Relaxed structures from a DFT study of these cases:
- interstitial F in RuSi (Pm-3m)
- F on Si's site in RuSi (Pm-3m)
- F on Ru's site in RuSi (Pm-3m)

They can include metastable forms and reference structures, such as a clean host or a free molecule. Learned potentials proposed many of the starting structures, and made any amorphous part.

A periodic cell (FRu108Si108), relaxed in r2SCAN:
217
Lattice="8.7415 8.7415 8.7415 -8.7415 8.7415 -8.7415 -8.7415 -8.7415 8.7415" pbc="T T T"
Ru -5.801 8.673 -5.76
Ru -8.848 8.623 -5.71
Si -7.304 7.276 -4.362
Si -4.339 7.252 -4.338
Si -4.358 10.198 -4.341
Ru -8.744 5.823 -2.909
Ru -5.833 5.824 -2.91
Ru -2.914 5.825 -2.911
Ru -5.826 8.741 -2.902
Ru -2.907 8.74 -2.908
Ru -2.907 11.657 -2.908
Si -1.459 1.457 -1.457
Si -10.184 4.381 -1.467
Si -7.286 4.37 -1.456
Si -4.389 4.375 -1.462
Si -1.47 4.385 -1.471
Si -7.285 7.289 -1.452
Si -4.374 7.288 -1.45
Si -1.456 7.289 -1.45
Si -4.374 10.198 -1.453
Si -1.456 13.108 -1.45
Si -1.452 10.198 -1.449
Ru -8.749 -0.001 -0.001
Ru -11.64 2.927 -0.013
Ru -8.749 2.915 -0.001
Ru -5.856 2.915 -0.001
Ru -2.972 2.922 -0.008
Ru -8.741 5.828 0.002
Ru -5.834 5.831 0.001
Ru -2.921 5.832 -0.001
Ru -0.001 5.878 -0.001
Ru -5.827 8.743 0.005
Ru -2.915 8.744 0.002
Ru 0 8.756 0
Ru 0 11.641 0
Ru -2.915 11.653 0.002
Ru -0.001 14.519 -0.001
Si -1.459 -1.457 1.457
Si -15.204 1.457 1.457
Si -12.846 1.457 1.457
Si -10.157 1.457 1.457
Si -7.291 1.457 1.457
Si -4.403 1.457 1.457
Si -1.67 1.457 1.457
F 0.709 1.457 1.457
Si -10.189 4.381 1.457
Si -7.291 4.373 1.457
Si -4.387 4.375 1.457
Si -1.459 4.371 1.457
Si 1.409 4.379 1.457
Si -7.286 7.29 1.457
Si -4.373 7.287 1.457
Si -1.459 7.292 1.457
Si 1.454 7.289 1.457
Si -4.371 10.198 1.457
Si -1.455 10.198 1.457
Si 1.456 10.198 1.457
Si -1.459 13.105 1.457
Si 1.454 13.108 1.457
Si 1.409 16.018 1.457
Ru -11.64 -0.013 2.927
Ru -8.749 -0.001 2.915
Ru -5.856 -0.001 2.915
Ru -2.972 -0.008 2.922
Ru -11.64 2.927 2.927
Ru -8.749 2.915 2.915
Ru -5.856 2.915 2.915
Ru -2.972 2.922 2.922
Ru -8.741 5.828 2.912
Ru -5.834 5.831 2.913
Ru -2.921 5.832 2.915
Ru 2.915 5.84 2.914
Ru -0.001 5.878 2.914
Ru -5.827 8.743 2.909
Ru -2.915 8.744 2.912
Ru 2.914 8.746 2.912
Ru 0 8.756 2.914
Ru 0 11.641 2.914
Ru -2.915 11.653 2.912
Ru 2.914 11.651 2.912
Ru -0.001 14.519 2.914
Ru 2.915 14.557 2.914
Ru -0.107 3.032 3.032
Ru 2.941 2.982 2.982
Si -10.184 -1.467 4.381
Si -7.286 -1.456 4.37
Si -4.389 -1.462 4.375
Si -1.47 -1.471 4.385
Si -10.189 1.457 4.381
Si -7.291 1.457 4.373
Si -4.387 1.457 4.375
Si -1.459 1.457 4.371
Si 1.409 1.457 4.379
Si -10.184 4.381 4.381
Si -7.286 4.37 4.37
Si -4.389 4.375 4.375
Si -1.47 4.385 4.385
Si 1.438 4.38 4.38
Si 4.402 4.404 4.404
Si -7.285 7.289 4.366
Si -4.374 7.288 4.364
Si -1.456 7.289 4.364
Si 1.456 7.29 4.366
Si 4.367 7.291 4.367
Si -4.374 10.198 4.367
Si -1.452 10.198 4.362
Si 1.455 10.198 4.365
Si 4.369 10.198 4.368
Si -1.456 13.108 4.364
Si 1.456 13.107 4.366
Si 4.367 13.106 4.367
Ru -8.744 -2.909 5.823
Ru -5.833 -2.91 5.824
Ru -2.914 -2.911 5.825
Ru -8.741 0.002 5.828
Ru -5.834 0.001 5.831
Ru -2.921 -0.001 5.832
Ru -8.741 2.912 5.828
Ru -5.834 2.913 5.831
Ru -2.921 2.915 5.832
Ru 2.915 2.914 5.84
Ru -8.744 5.823 5.823
Ru -5.833 5.824 5.824
Ru -2.914 5.825 5.825
Ru -0.003 5.832 5.832
Ru 2.909 5.831 5.831
Ru 5.827 5.831 5.831
Ru -5.826 8.741 5.815
Ru -2.907 8.74 5.822
Ru 0 8.743 5.828
Ru 2.907 8.743 5.825
Ru 5.82 8.741 5.824
Ru -2.907 11.657 5.822
Ru 0 11.654 5.828
Ru 2.907 11.654 5.825
Ru 5.82 11.656 5.824
Ru -0.001 -0.001 5.878
Ru -0.001 2.914 5.878
Si -7.304 -4.362 7.276
Si -4.339 -4.338 7.252
Si -7.285 -1.452 7.289
Si -4.374 -1.45 7.288
Si -1.456 -1.45 7.289
Si -7.286 1.457 7.29
Si -4.373 1.457 7.287
Si -1.459 1.457 7.292
Si 1.454 1.457 7.289
Si -7.285 4.366 7.289
Si -4.374 4.364 7.288
Si -1.456 4.364 7.289
Si 1.456 4.366 7.29
Si 4.367 4.367 7.291
Si -7.304 7.276 7.276
Si -4.339 7.252 7.252
Si -1.443 7.275 7.275
Si 1.455 7.285 7.285
Si 4.353 7.28 7.28
Si 7.272 7.27 7.27
Si -4.358 10.198 7.255
Si -1.447 10.198 7.274
Si 1.451 10.198 7.283
Si 4.354 10.198 7.28
Ru -8.848 -5.71 8.623
Ru -8.848 8.623 8.623
Ru -5.801 -5.76 8.673
Ru -5.826 -2.902 8.741
Ru -2.907 -2.908 8.74
Ru -5.827 0.005 8.743
Ru -2.915 0.002 8.744
Ru -5.827 2.909 8.743
Ru -2.915 2.912 8.744
Ru 2.914 2.912 8.746
Ru -5.826 5.815 8.741
Ru -2.907 5.822 8.74
Ru 0 5.828 8.743
Ru 2.907 5.825 8.743
Ru 5.82 5.824 8.741
Ru -5.801 8.673 8.673
Ru -2.898 8.729 8.729
Ru 2.885 8.74 8.74
Ru 5.769 8.733 8.733
Ru 0 0 8.756
Ru 0 2.914 8.756
Si -4.358 -4.341 10.198
Si -4.374 -1.453 10.198
Si -1.452 -1.449 10.198
Si -4.371 1.457 10.198
Si -1.455 1.457 10.198
Si 1.456 1.457 10.198
Si -4.374 4.367 10.198
Si -1.452 4.362 10.198
Si 1.455 4.365 10.198
Si 4.369 4.368 10.198
Si -4.358 7.255 10.198
Si -1.447 7.274 10.198
Si 1.451 7.283 10.198
Si 4.354 7.28 10.198
Ru 0 0 11.641
Ru 0 2.914 11.641
Ru -2.907 -2.908 11.657
Ru -2.915 0.002 11.653
Ru -2.915 2.912 11.653
Ru 2.914 2.912 11.651
Ru -2.907 5.822 11.657
Ru 0 5.828 11.654
Ru 2.907 5.825 11.654
Ru 5.82 5.824 11.656
Si -1.456 -1.45 13.108
Si -1.459 1.457 13.105
Si 1.454 1.457 13.108
Si -1.456 4.364 13.108
Si 1.456 4.366 13.107
Si 4.367 4.367 13.106
Ru -0.001 -0.001 14.519
Ru -0.001 2.914 14.519
Ru 2.915 2.914 14.557
Si 1.409 1.457 16.018

A periodic cell (FRu108Si107), relaxed in r2SCAN:
216
Lattice="8.7415 8.7415 8.7415 -8.7415 8.7415 -8.7415 -8.7415 -8.7415 8.7415" pbc="T T T"
Si -7.285 7.337 -7.285
Ru -5.771 8.685 -5.771
Si -10.198 4.373 -4.372
Si -4.372 4.373 -4.372
Si -7.285 7.296 -4.382
Si -4.385 7.299 -4.385
Si -4.382 10.198 -4.382
Ru -11.655 2.913 -2.915
Ru -8.74 2.913 -2.914
Ru -5.829 2.913 -2.914
Ru -2.915 2.913 -2.915
Ru -8.741 5.827 -2.913
Ru -5.828 5.827 -2.913
Ru -2.914 5.828 -2.914
Ru -5.83 8.744 -2.888
Ru -2.913 8.742 -2.913
Ru -2.913 11.655 -2.913
Si -10.199 1.457 -1.454
Si -7.285 1.457 -1.456
Si -4.37 1.457 -1.454
Si -10.201 4.37 -1.456
Si -7.285 4.371 -1.458
Si -4.368 4.37 -1.456
Si -7.285 7.288 -1.458
Si -4.372 7.285 -1.459
Si -1.456 7.282 -1.456
Si -4.374 10.198 -1.458
Si -1.458 10.198 -1.458
Si -1.456 13.115 -1.456
Si -13.124 1.457 -1.446
Si -1.446 1.457 -1.446
Si -1.443 4.357 -1.443
Ru -0.057 2.971 -0.057
Ru -11.629 0.003 0.003
Ru -8.733 -0.001 -0.001
Ru -5.836 -0.001 -0.001
Ru -2.94 0.003 0.003
Ru -11.629 2.911 0.003
Ru -8.733 2.915 -0.001
Ru -5.836 2.915 -0.001
Ru -2.94 2.911 0.003
Ru -8.74 5.828 0.001
Ru -5.829 5.828 0.001
Ru -2.915 5.828 0
Ru 0.003 5.854 0.003
Ru -5.827 8.741 0.009
Ru -2.914 8.743 0.001
Ru -0.001 8.75 -0.001
Ru -0.001 11.647 -0.001
Ru -2.914 11.654 0.001
Ru 0.003 14.543 0.003
Si -10.199 -1.454 1.457
Si -7.285 -1.456 1.457
Si -4.37 -1.454 1.457
Si -13.124 -1.446 1.457
Si -1.446 -1.446 1.457
Si -13.165 1.457 1.457
Si -10.203 1.457 1.457
Si -7.285 1.457 1.457
Si -4.366 1.457 1.457
Si -1.405 1.457 1.457
F 1.457 1.457 1.457
Si 1.457 4.318 1.457
Si -10.199 4.367 1.457
Si -7.285 4.37 1.457
Si -4.37 4.367 1.457
Si -1.446 4.359 1.457
Si -7.285 7.285 1.457
Si -4.37 7.284 1.457
Si -1.454 7.284 1.457
Si 1.457 7.279 1.457
Si -4.372 10.198 1.457
Si -1.456 10.198 1.457
Si 1.457 10.198 1.457
Si -1.454 13.113 1.457
Si 1.457 13.117 1.457
Ru -11.655 -2.915 2.913
Ru -8.74 -2.914 2.913
Ru -5.829 -2.914 2.913
Ru -2.915 -2.915 2.913
Ru -11.629 0.003 2.911
Ru -8.733 -0.001 2.915
Ru -5.836 -0.001 2.915
Ru -2.94 0.003 2.911
Ru -11.629 2.911 2.911
Ru -8.733 2.915 2.915
Ru -5.836 2.915 2.915
Ru -2.94 2.911 2.911
Ru -8.74 5.828 2.913
Ru -5.829 5.828 2.913
Ru -2.915 5.828 2.913
Ru 0.003 5.854 2.911
Ru 2.911 5.854 2.911
Ru -5.827 8.741 2.905
Ru -2.914 8.743 2.913
Ru -0.001 8.75 2.915
Ru 2.915 8.75 2.915
Ru -0.001 11.647 2.915
Ru 2.915 11.647 2.915
Ru -2.914 11.654 2.913
Ru 0.003 14.543 2.911
Ru 2.911 14.543 2.911
Ru -0.057 -0.057 2.971
Ru -0.057 2.971 2.971
Ru 2.971 2.971 2.971
Si 1.457 1.457 4.318
Si -10.198 -4.372 4.373
Si -4.372 -4.372 4.373
Si -10.201 -1.456 4.37
Si -7.285 -1.458 4.371
Si -4.368 -1.456 4.37
Si -1.443 -1.443 4.357
Si -10.199 1.457 4.367
Si -7.285 1.457 4.37
Si -4.37 1.457 4.367
Si -1.446 1.457 4.359
Si -10.201 4.37 4.37
Si -7.285 4.371 4.371
Si -4.368 4.37 4.37
Si -1.443 4.357 4.357
Si 1.457 4.359 4.359
Si 4.357 4.357 4.357
Si -7.285 7.288 4.372
Si -4.372 7.285 4.373
Si -1.456 7.282 4.37
Si 1.457 7.284 4.367
Si 4.37 7.282 4.37
Si -4.374 10.198 4.372
Si -1.458 10.198 4.371
Si 1.457 10.198 4.37
Si 4.371 10.198 4.371
Si 1.457 13.113 4.367
Ru -8.741 -2.913 5.827
Ru -5.828 -2.913 5.827
Ru -2.914 -2.914 5.828
Ru -8.74 0.001 5.828
Ru -5.829 0.001 5.828
Ru -2.915 0 5.828
Ru -8.74 2.913 5.828
Ru -5.829 2.913 5.828
Ru -2.915 2.913 5.828
Ru -8.741 5.827 5.827
Ru -5.828 5.827 5.827
Ru -2.914 5.828 5.828
Ru 0 5.828 5.828
Ru 2.913 5.828 5.828
Ru 5.828 5.828 5.828
Ru -5.83 8.744 5.802
Ru -2.913 8.742 5.827
Ru 0.001 8.743 5.828
Ru 2.913 8.743 5.828
Ru 5.827 8.742 5.827
Ru 0.003 0.003 5.854
Ru 0.003 2.911 5.854
Ru 2.911 2.911 5.854
Si -7.285 -7.285 7.337
Si -7.285 -4.382 7.296
Si -4.385 -4.385 7.299
Si -7.285 -1.458 7.288
Si -4.372 -1.459 7.285
Si -1.456 -1.456 7.282
Si -7.285 1.457 7.285
Si -4.37 1.457 7.284
Si -1.454 1.457 7.284
Si 1.457 1.457 7.279
Si -7.285 4.372 7.288
Si -4.372 4.373 7.285
Si -1.456 4.37 7.282
Si 1.457 4.367 7.284
Si 4.37 4.37 7.282
Si -7.285 7.296 7.296
Si -4.385 7.299 7.299
Si -1.459 7.285 7.285
Si 1.457 7.284 7.284
Si 4.373 7.285 7.285
Si 7.299 7.299 7.299
Ru -5.771 -5.771 8.685
Ru -5.83 -2.888 8.744
Ru -2.913 -2.913 8.742
Ru -5.827 0.009 8.741
Ru -2.914 0.001 8.743
Ru -5.827 2.905 8.741
Ru -2.914 2.913 8.743
Ru -5.83 5.802 8.744
Ru -2.913 5.827 8.742
Ru 0.001 5.828 8.743
Ru 2.913 5.828 8.743
Ru 5.827 5.827 8.742
Ru -5.771 8.685 8.685
Ru 8.685 8.685 8.685
Ru -0.001 -0.001 8.75
Ru -0.001 2.915 8.75
Ru 2.915 2.915 8.75
Si -4.382 -4.382 10.198
Si -4.374 -1.458 10.198
Si -1.458 -1.458 10.198
Si -4.372 1.457 10.198
Si -1.456 1.457 10.198
Si 1.457 1.457 10.198
Si -4.374 4.372 10.198
Si -1.458 4.371 10.198
Si 1.457 4.37 10.198
Si 4.371 4.371 10.198
Ru -0.001 -0.001 11.647
Ru -0.001 2.915 11.647
Ru 2.915 2.915 11.647
Ru -2.913 -2.913 11.655
Ru -2.914 0.001 11.654
Ru -2.914 2.913 11.654
Si -1.456 -1.456 13.115
Si -1.454 1.457 13.113
Si 1.457 1.457 13.117
Si 1.457 4.367 13.113
Ru 0.003 0.003 14.543
Ru 0.003 2.911 14.543
Ru 2.911 2.911 14.543

A periodic cell (FRu107Si108), relaxed in r2SCAN:
216
Lattice="8.7415 8.7415 8.7415 -8.7415 8.7415 -8.7415 -8.7415 -8.7415 8.7415" pbc="T T T"
F -8.377 8.377 -8.377
Si -7.35 7.35 -7.35
Ru -8.743 5.863 -5.863
Ru -5.863 8.743 -5.863
Ru -5.83 5.83 -5.83
Si -10.192 4.383 -4.383
Si -7.288 4.388 -4.388
Si -4.37 4.37 -4.37
Si -7.299 7.299 -4.38
Si -4.388 7.288 -4.388
Si -4.383 10.192 -4.383
Ru -14.565 2.909 -2.909
Ru -11.647 2.918 -2.918
Ru -8.736 2.92 -2.92
Ru -5.824 2.915 -2.915
Ru -2.906 2.906 -2.906
Ru -8.742 5.831 -2.927
Ru -5.83 5.83 -2.915
Ru -2.915 5.824 -2.915
Ru -5.831 8.742 -2.927
Ru -2.92 8.736 -2.92
Ru -2.918 11.647 -2.918
Ru -2.909 14.565 -2.909
Si -13.088 1.474 -1.474
Si -10.183 1.461 -1.461
Si -7.274 1.459 -1.459
Si -4.355 1.458 -1.458
Si -10.193 4.376 -1.462
Si -7.279 4.373 -1.463
Si -4.362 4.362 -1.457
Si -1.458 4.355 -1.458
Si -7.287 7.287 -1.456
Si -4.373 7.279 -1.463
Si -1.459 7.274 -1.459
Si -4.376 10.193 -1.462
Si -1.461 10.183 -1.461
Si -1.474 13.088 -1.474
Si -16.063 1.407 -1.407
Si -1.407 16.063 -1.407
Si -1.348 1.348 -1.348
Ru -14.428 0.052 -0.052
Ru -0.052 14.428 -0.052
Ru -11.575 0.005 -0.005
Ru -8.706 0.002 -0.002
Ru -5.819 -0.001 0.001
Ru -2.913 -0.008 0.008
Ru -11.64 2.924 -0.004
Ru -8.73 2.917 -0.006
Ru -5.82 2.914 -0.001
Ru -2.908 2.908 0.006
Ru 0.008 2.913 0.008
Ru -8.74 5.828 -0.01
Ru -5.827 5.827 -0.003
Ru -2.914 5.82 -0.001
Ru 0.001 5.819 0.001
Ru -5.828 8.74 -0.01
Ru -2.917 8.73 -0.006
Ru -0.002 8.706 -0.002
Ru -2.924 11.64 -0.004
Ru -0.005 11.575 -0.005
Si -13.122 -1.443 1.443
Si -1.407 1.407 1.42
Si -13.101 1.462 1.449
Si -4.36 4.36 1.45
Si -1.462 13.101 1.449
Si 1.443 13.122 1.443
Si -10.197 -1.455 1.455
Si -7.285 -1.458 1.458
Si -4.376 -1.461 1.461
Si -1.493 -1.452 1.452
Si -10.19 1.459 1.452
Si -7.279 1.455 1.454
Si -4.363 1.454 1.46
Si 1.452 1.493 1.452
Si -10.195 4.373 1.455
Si -7.279 4.37 1.453
Si -1.454 4.363 1.46
Si 1.461 4.376 1.461
Si -7.284 7.284 1.457
Si -4.37 7.279 1.453
Si -1.455 7.279 1.454
Si 1.458 7.285 1.458
Si -4.373 10.195 1.455
Si -1.459 10.19 1.452
Si 1.455 10.197 1.455
Ru -11.657 -2.912 2.912
Ru -8.744 -2.914 2.914
Ru -5.832 -2.919 2.919
Ru -2.919 -2.918 2.918
Ru -11.668 0.001 2.911
Ru -8.751 -0.002 2.913
Ru -5.842 -0.004 2.917
Ru -2.94 -0.002 2.93
Ru -11.653 2.914 2.91
Ru -8.74 2.911 2.906
Ru -5.827 2.91 2.913
Ru -2.909 2.909 2.918
Ru 0.002 2.94 2.93
Ru 2.918 2.919 2.918
Ru -11.651 5.828 2.914
Ru -8.737 5.825 2.899
Ru -5.822 5.822 2.909
Ru -2.91 5.827 2.913
Ru 0.004 5.842 2.917
Ru 2.919 5.832 2.919
Ru -8.74 8.74 2.923
Ru -5.825 8.737 2.899
Ru -2.911 8.74 2.906
Ru 2.914 8.744 2.914
Ru 0.002 8.751 2.913
Ru -5.828 11.651 2.914
Ru -2.914 11.653 2.91
Ru -0.001 11.668 2.911
Ru 2.912 11.657 2.912
Ru -0.052 0.052 3.055
Si -10.198 -4.379 4.379
Si -7.292 -4.381 4.381
Si -4.377 -4.376 4.376
Si -10.204 -1.463 4.369
Si -7.288 -1.462 4.372
Si -4.373 -1.452 4.371
Si -1.462 -1.449 4.382
Si -10.203 1.452 4.365
Si -7.287 1.453 4.368
Si -4.374 1.454 4.372
Si -1.474 1.474 4.395
Si 1.449 1.462 4.382
Si -10.195 4.37 4.367
Si -7.289 4.371 4.369
Si -4.365 4.365 4.364
Si -1.454 4.374 4.372
Si 1.452 4.373 4.371
Si 4.376 4.377 4.376
Si -10.195 7.281 4.378
Si -7.281 7.281 4.365
Si -4.371 7.289 4.369
Si -1.453 7.287 4.368
Si 1.462 7.288 4.372
Si 4.381 7.292 4.381
Si -7.281 10.195 4.378
Si -4.37 10.195 4.367
Si -1.452 10.203 4.365
Si 1.463 10.204 4.369
Si 4.379 10.198 4.379
Ru -8.735 -5.834 5.834
Ru -8.742 -2.921 5.827
Ru -5.828 -2.914 5.832
Ru -2.914 -2.91 5.83
Ru -8.748 -0.012 5.824
Ru -5.836 -0.002 5.831
Ru -2.924 0.004 5.843
Ru -8.745 2.899 5.818
Ru -5.831 2.911 5.828
Ru -2.918 2.918 5.836
Ru -0.004 2.924 5.843
Ru 2.91 2.914 5.83
Ru -8.739 5.811 5.801
Ru -5.824 5.824 5.822
Ru -2.911 5.831 5.828
Ru 0.002 5.836 5.831
Ru 2.914 5.828 5.832
Ru -8.733 8.733 5.829
Ru -5.811 8.739 5.801
Ru -2.899 8.745 5.818
Ru 0.012 8.748 5.824
Ru 2.921 8.742 5.827
Ru 5.834 8.735 5.834
Ru -0.005 0.005 5.908
Si -7.289 7.289 7.248
Si -7.281 -4.378 7.288
Si -4.37 -4.367 7.288
Si -7.288 -1.463 7.286
Si -4.373 -1.455 7.288
Si -1.459 -1.452 7.293
Si -7.289 1.448 7.283
Si -4.376 1.462 7.29
Si -1.461 1.461 7.3
Si 1.452 1.459 7.293
Si -7.292 4.359 7.279
Si -4.383 4.383 7.291
Si -1.462 4.376 7.29
Si 1.455 4.373 7.288
Si 4.367 4.37 7.288
Si -4.359 7.292 7.279
Si -1.448 7.289 7.283
Si 1.463 7.288 7.286
Si 4.378 7.281 7.288
Ru -5.811 -5.801 8.744
Ru -5.825 -2.899 8.746
Ru -2.911 -2.906 8.743
Ru -5.828 0.01 8.743
Ru -5.831 2.927 8.741
Ru -2.92 2.92 8.747
Ru 2.906 2.911 8.743
Ru -2.927 5.831 8.741
Ru -0.01 5.828 8.743
Ru 2.899 5.825 8.746
Ru 5.801 5.811 8.744
Ru -5.863 5.863 8.74
Ru -2.917 0.006 8.753
Ru -0.002 0.002 8.777
Ru -0.006 2.917 8.753
Si -4.371 -4.369 10.194
Si -4.37 -1.453 10.204
Si -1.455 -1.454 10.204
Si -4.373 1.463 10.204
Si -1.459 1.459 10.209
Si 1.454 1.455 10.204
Si -4.388 4.388 10.195
Si -1.463 4.373 10.204
Si 1.453 4.37 10.204
Si 4.369 4.371 10.194
Ru -2.914 0.001 11.663
Ru -2.915 2.915 11.659
Ru -0.001 2.914 11.663
Si -1.458 1.458 13.128

A periodic cell (FRu107Si108), relaxed in r2SCAN:
216
Lattice="8.7415 8.7415 8.7415 -8.7415 8.7415 -8.7415 -8.7415 -8.7415 8.7415" pbc="T T T"
Ru -8.735 5.833 -5.833
Ru -5.811 8.744 -5.801
Si -10.198 4.379 -4.379
Si -7.292 4.381 -4.381
Si -4.377 4.376 -4.376
Si -7.281 7.287 -4.378
Si -4.37 7.288 -4.367
Si -4.371 10.194 -4.369
Ru -11.657 2.912 -2.912
Ru -8.744 2.914 -2.914
Ru -5.832 2.919 -2.919
Ru -2.919 2.918 -2.918
Ru -8.742 5.827 -2.921
Ru -5.828 5.832 -2.914
Ru -2.913 5.83 -2.91
Ru -5.825 8.746 -2.899
Ru -2.911 8.743 -2.906
Si -10.197 1.455 -1.455
Si -7.285 1.458 -1.458
Si -4.377 1.461 -1.461
Si -1.493 1.452 -1.452
Si -10.204 4.369 -1.463
Si -7.288 4.372 -1.462
Si -4.373 4.371 -1.452
Si -7.288 7.286 -1.463
Si -4.373 7.288 -1.455
Si -1.458 7.293 -1.452
Si -4.37 10.203 -1.453
Si -1.455 10.204 -1.454
Si -13.122 1.443 -1.443
Si -1.462 4.382 -1.449
Ru -11.576 -0.005 0.005
Ru -8.706 -0.002 0.002
Ru -5.819 0.001 -0.001
Ru -2.913 0.008 -0.008
Ru -11.668 2.911 0.001
Ru -8.751 2.913 -0.002
Ru -5.842 2.917 -0.004
Ru -2.94 2.93 -0.002
Ru -8.748 5.824 -0.011
Ru -5.836 5.831 -0.002
Ru -2.924 5.842 0.004
Ru -0.005 5.907 0.005
Ru -5.828 8.743 0.01
Ru -2.917 8.753 0.006
Ru -0.002 8.777 0.002
Ru -2.914 11.663 0.001
Ru -14.429 -0.052 0.052
Ru -0.052 3.054 0.052
Si -1.348 -1.348 1.348
Si -16.063 -1.408 1.408
Si -1.408 1.42 1.408
Si -7.289 7.283 1.448
Si -13.088 -1.474 1.474
Si -10.183 -1.461 1.461
Si -7.275 -1.459 1.459
Si -4.356 -1.458 1.458
Si -13.101 1.449 1.462
Si -10.19 1.452 1.458
Si -7.279 1.454 1.455
Si -4.363 1.46 1.454
Si 1.452 1.452 1.493
Si -10.203 4.366 1.452
Si -7.287 4.369 1.453
Si -4.374 4.372 1.454
Si -1.474 4.395 1.474
Si 1.449 4.382 1.462
Si -4.376 7.29 1.462
Si -1.461 7.3 1.461
Si 1.452 7.293 1.458
Si -4.373 10.204 1.463
Si -1.459 10.208 1.459
Si 1.454 10.204 1.455
Si -1.458 13.127 1.458
Ru -14.565 -2.909 2.909
Ru -11.647 -2.918 2.918
Ru -8.736 -2.92 2.92
Ru -5.824 -2.915 2.915
Ru -2.906 -2.906 2.906
Ru -11.64 -0.004 2.924
Ru -8.73 -0.006 2.917
Ru -5.82 -0.001 2.914
Ru -2.908 0.006 2.908
Ru 0.008 0.008 2.913
Ru -11.653 2.91 2.913
Ru -8.74 2.906 2.911
Ru -5.827 2.913 2.91
Ru -2.909 2.918 2.909
Ru 0.002 2.93 2.94
Ru 2.918 2.918 2.919
Ru -8.745 5.818 2.899
Ru -5.831 5.828 2.911
Ru -2.918 5.836 2.918
Ru -0.004 5.842 2.924
Ru 2.91 5.83 2.913
Ru -5.831 8.741 2.927
Ru -2.92 8.747 2.92
Ru 2.906 8.743 2.911
Ru -0.006 8.753 2.917
Ru -2.915 11.658 2.915
Ru -0.001 11.663 2.914
Si -10.192 -4.383 4.383
Si -7.288 -4.388 4.388
Si -4.37 -4.37 4.37
Si -10.193 -1.462 4.376
Si -7.279 -1.463 4.373
Si -4.362 -1.457 4.362
Si -1.458 -1.458 4.356
Si -4.36 1.45 4.36
Si -10.195 1.455 4.373
Si -7.28 1.453 4.37
Si -1.454 1.46 4.363
Si 1.461 1.461 4.377
Si -10.195 4.367 4.37
Si -7.289 4.369 4.371
Si -4.365 4.365 4.365
Si -1.454 4.372 4.374
Si 1.452 4.371 4.373
Si 4.376 4.376 4.377
Si -7.292 7.28 4.359
Si -4.383 7.291 4.383
Si -1.462 7.29 4.376
Si 1.455 7.288 4.373
Si 4.367 7.288 4.37
Si -4.388 10.195 4.388
Si -1.463 10.204 4.373
Si 1.453 10.203 4.37
Si 4.369 10.194 4.371
Ru -5.83 -5.83 5.83
Ru -8.742 -2.927 5.831
Ru -5.83 -2.915 5.83
Ru -2.915 -2.915 5.824
Ru -8.74 -0.01 5.828
Ru -5.827 -0.003 5.827
Ru -2.914 -0.001 5.82
Ru 0.001 0.001 5.819
Ru -11.651 2.914 5.828
Ru -8.737 2.899 5.825
Ru -5.822 2.909 5.822
Ru -2.91 2.913 5.827
Ru 0.004 2.917 5.842
Ru 2.919 2.919 5.832
Ru -8.739 5.801 5.811
Ru -5.824 5.822 5.824
Ru -2.911 5.828 5.831
Ru 0.002 5.831 5.836
Ru 2.914 5.832 5.828
Ru -2.927 8.741 5.831
Ru -0.01 8.743 5.828
Ru 2.899 8.746 5.825
Ru 5.801 8.744 5.811
Ru -8.743 -5.863 5.863
Ru -5.863 8.74 5.863
Si -7.299 -4.38 7.299
Si -4.388 -4.388 7.288
Si -7.287 -1.456 7.287
Si -4.373 -1.463 7.279
Si -1.459 -1.459 7.275
Si -7.284 1.457 7.284
Si -4.37 1.453 7.28
Si -1.455 1.454 7.279
Si 1.458 1.458 7.285
Si -10.196 4.378 7.281
Si -7.281 4.365 7.281
Si -4.371 4.369 7.289
Si -1.453 4.369 7.287
Si 1.462 4.372 7.288
Si 4.381 4.381 7.292
Si -7.29 7.248 7.29
Si -4.359 7.28 7.292
Si -1.448 7.283 7.289
Si 1.463 7.286 7.288
Si 4.378 7.287 7.281
Si -7.351 -7.351 7.351
F -8.378 -8.378 8.378
Ru -5.863 -5.863 8.743
Ru -5.831 -2.927 8.742
Ru -2.92 -2.92 8.736
Ru -5.828 -0.01 8.74
Ru -2.917 -0.006 8.73
Ru -0.002 -0.002 8.706
Ru -8.74 2.922 8.74
Ru -5.825 2.899 8.737
Ru -2.911 2.906 8.74
Ru 2.914 2.914 8.744
Ru -8.734 5.828 8.734
Ru -5.811 5.801 8.739
Ru -2.899 5.818 8.745
Ru 0.011 5.824 8.748
Ru 2.921 5.827 8.742
Ru 5.833 5.833 8.735
Ru 0.002 2.913 8.751
Si -4.383 -4.383 10.192
Si -4.376 -1.462 10.193
Si -1.461 -1.461 10.183
Si -4.373 1.455 10.195
Si -1.458 1.452 10.19
Si 1.455 1.455 10.197
Si -7.281 4.378 10.196
Si -4.37 4.367 10.195
Si -1.452 4.366 10.203
Si 1.463 4.369 10.204
Si 4.379 4.379 10.198
Ru -2.918 -2.918 11.647
Ru -2.924 -0.004 11.64
Ru -0.005 -0.005 11.576
Ru -5.828 2.914 11.651
Ru -2.913 2.91 11.653
Ru -0.001 2.911 11.668
Ru 2.912 2.912 11.657
Si -1.474 -1.474 13.088
Si -1.462 1.449 13.101
Si 1.443 1.443 13.122
Ru -0.052 -0.052 14.429
Ru -2.909 -2.909 14.565
Si -1.408 -1.408 16.063
